Relaxed crystal structures

Sr2Ga2O5 (Pbca), relaxed in r2SCANh:
{"group": "Pbca", "cell": {"a": 9.625, "b": 10.695, "c": 9.959}, "sites": [["Sr", "8c", 0.0062, 0.2489, 0.0058], ["Sr", "8c", 0.2486, 0.2278, 0.2457], ["Ga", "8c", 0.0379, 0.0302, 0.7361], ["Ga", "8c", 0.2328, 0.5043, 0.9658], ["O", "8c", 0.0108, 0.692, 0.733], ["O", "8c", 0.0904, 0.0615, 0.3585], ["O", "8c", 0.1089, 0.5604, 0.3806], ["O", "8c", 0.192, 0.0681, 0.6277], ["O", "8c", 0.2434, 0.6736, 0.9868]]}

Sr4As2O (I4/mmm), relaxed in r2SCANh:
{"group": "I4/mmm", "cell": {"a": 4.843, "c": 16.347}, "sites": [["Sr", "4c", 0, 0.5, 0], ["Sr", "4e", 0, 0, 0.1732], ["As", "4e", 0, 0, 0.364], ["O", "2a", 0, 0, 0]]}

Sr4Sb2O (I4/mmm), relaxed in r2SCANh:
{"group": "I4/mmm", "cell": {"a": 4.974, "c": 17.288}, "sites": [["Sr", "4c", 0, 0.5, 0], ["Sr", "4e", 0, 0, 0.1684], ["Sb", "4e", 0, 0, 0.3622], ["O", "2a", 0, 0, 0]]}

Sr3Ga2As4 (C2/c), relaxed in r2SCANh:
{"group": "C2/c", "cell": {"a": 13.538, "b": 10.51, "c": 6.827, "beta": 89.88}, "sites": [["Sr", "8f", 0.1236, 0.1276, 0.535], ["Sr", "4e", 0, 0.3998, 0.25], ["Ga", "8f", 0.2963, 0.1204, 0.083], ["As", "8f", 0.1178, 0.1757, 0.0225], ["As", "8f", 0.3435, 0.0841, 0.427]]}

SrGa2Te4 (Fddd), relaxed in r2SCANh:
{"group": "Fddd", "origin": 2, "cell": {"a": 23.569, "b": 23.193, "c": 13.847}, "sites": [["Sr", "8a", 0.125, 0.125, 0.125], ["Sr", "8b", 0.125, 0.125, 0.625], ["Sr", "16e", 0.3769, 0.125, 0.125], ["Ga", "32h", -0.0005, -0.0105, 0.1226], ["Ga", "32h", -0.0005, 0.0546, 0.4176], ["Te", "32h", 0.0853, -0.0003, 0.0015], ["Te", "32h", 0.0855, 0.0002, 0.4981], ["Te", "32h", -0.0015, 0.0818, 0.2355], ["Te", "32h", 0.0011, 0.0926, 0.7498]]}

SrNb2O4 (Pbcm), relaxed in r2SCANh:
{"group": "Pbcm", "cell": {"a": 5.849, "b": 5.098, "c": 12.543}, "sites": [["Sr", "4c", 0.206, 0.25, 0], ["Nb", "4d", 0.127, 0.6141, 0.25], ["Nb", "4d", 0.6254, 0.6127, 0.25], ["O", "8e", 0.1188, 0.9437, 0.1448], ["O", "8e", 0.6196, 0.9495, 0.1486]]}

Sr5As2O2 (Ima2), relaxed in r2SCANh:
{"group": "Ima2", "cell": {"a": 20.114, "b": 7.036, "c": 6.821}, "sites": [["As", "8c", 0.1085, 0.0132, 0.492], ["O", "4a", 0, 0, -0.0021], ["O", "4b", 0.25, 0.9252, 0.9498], ["Sr", "8c", 0.9927, 0.2516, 0.2467], ["Sr", "8c", 0.1408, 0.0415, 0.0101], ["Sr", "4b", 0.25, 0.8845, 0.5963]]}

SrAg2O4 (I41/a), relaxed in r2SCANh:
{"group": "I4_1/a", "origin": 2, "cell": {"a": 6.131, "c": 10.15}, "sites": [["Sr", "4b", 0, 0.25, 0.625], ["Ag", "8c", 0, 0, 0], ["O", "16f", 0.28, 0.1067, 0.075]]}

SrCu2O4 (I41/a), relaxed in r2SCANh:
{"group": "I4_1/a", "origin": 2, "cell": {"a": 5.938, "c": 9.42}, "sites": [["Sr", "4b", 0, 0.25, 0.625], ["Cu", "8c", 0, 0, 0], ["O", "16f", 0.2594, 0.1083, 0.0782]]}

Sr9As4O3 (Cmc21), no spin, relaxed in r2SCANh:
{"group": "Cmc2_1", "cell": {"a": 36.563, "b": 6.94, "c": 6.829}, "sites": [["O", "4a", 0, 0.6746, 0.95], ["Sr", "4a", 0, 0.6399, 0.5958], ["Sr", "8b", 0.0606, 0.7846, 0.0103], ["As", "8b", 0.0786, 0.7602, 0.4932], ["O", "8b", 0.1402, 0.7496, 0.9984], ["Sr", "8b", 0.1419, -0.0001, 0.2485], ["Sr", "8b", 0.1362, 0.4984, 0.2471], ["As", "8b", 0.1992, 0.7433, 0.4979], ["Sr", "8b", 0.2157, 0.727, 0.9987]]}

SrGaAsO (P63mc), relaxed in r2SCANh:
{"group": "P6_3mc", "cell": {"a": 4.018, "c": 11.808}, "sites": [["Ga", "2a", 0, 0, 0], ["O", "2a", 0, 0, 0.1566], ["Sr", "2b", "1/3", "2/3", 0.2208], ["As", "2b", "1/3", "2/3", 0.9257]]}

SrGa2As2O (P63mc), relaxed in r2SCANh:
{"group": "P6_3mc", "cell": {"a": 3.997, "c": 18.472}, "sites": [["As", "2a", 0, 0, 0], ["Ga", "2b", "1/3", "2/3", 0.0482], ["As", "2b", "1/3", "2/3", 0.1814], ["Ga", "2b", "2/3", "1/3", 0.2253], ["O", "2b", "2/3", "1/3", 0.3256], ["Sr", "2b", "1/3", "2/3", 0.3705]]}

SrGa2As2O (Pmn21), relaxed in r2SCANh:
{"group": "Pmn2_1", "cell": {"a": 4, "b": 10.307, "c": 6.292}, "sites": [["Ga", "2a", 0, 0.0626, 0], ["As", "2a", 0, 0.0557, 0.3925], ["O", "2a", 0, 0.2326, 0.8941], ["Ga", "2a", 0, 0.264, 0.5888], ["As", "2a", 0, 0.6111, 0.0046], ["Sr", "2a", 0, 0.6345, 0.5058]]}

SrGa2As2O (R3m), relaxed in r2SCANh:
{"group": "R3m", "cell": {"a": 3.991, "c": 27.803}, "sites": [["As", "3a", 0, 0, 0], ["Ga", "3a", 0, 0, 0.3656], ["As", "3a", 0, 0, 0.4546], ["Ga", "3a", 0, 0, 0.1506], ["O", "3a", 0, 0, 0.2172], ["Sr", "3a", 0, 0, 0.5804]]}

SrGa2As2O (R3m), relaxed in r2SCANh:
{"group": "R3m", "cell": {"a": 4.001, "c": 55.309}, "sites": [["As", "3a", 0, 0, 0], ["Ga", "3a", 0, 0, 0.3494], ["As", "3a", 0, 0, 0.394], ["Ga", "3a", 0, 0, 0.7416], ["As", "3a", 0, 0, 0.7862], ["Ga", "3a", 0, 0, 0.1343], ["O", "3a", 0, 0, 0.1678], ["Sr", "3a", 0, 0, 0.8494], ["As", "3a", 0, 0, 0.5591], ["Ga", "3a", 0, 0, 0.242], ["O", "3a", 0, 0, 0.2753], ["Sr", "3a", 0, 0, 0.6232]]}
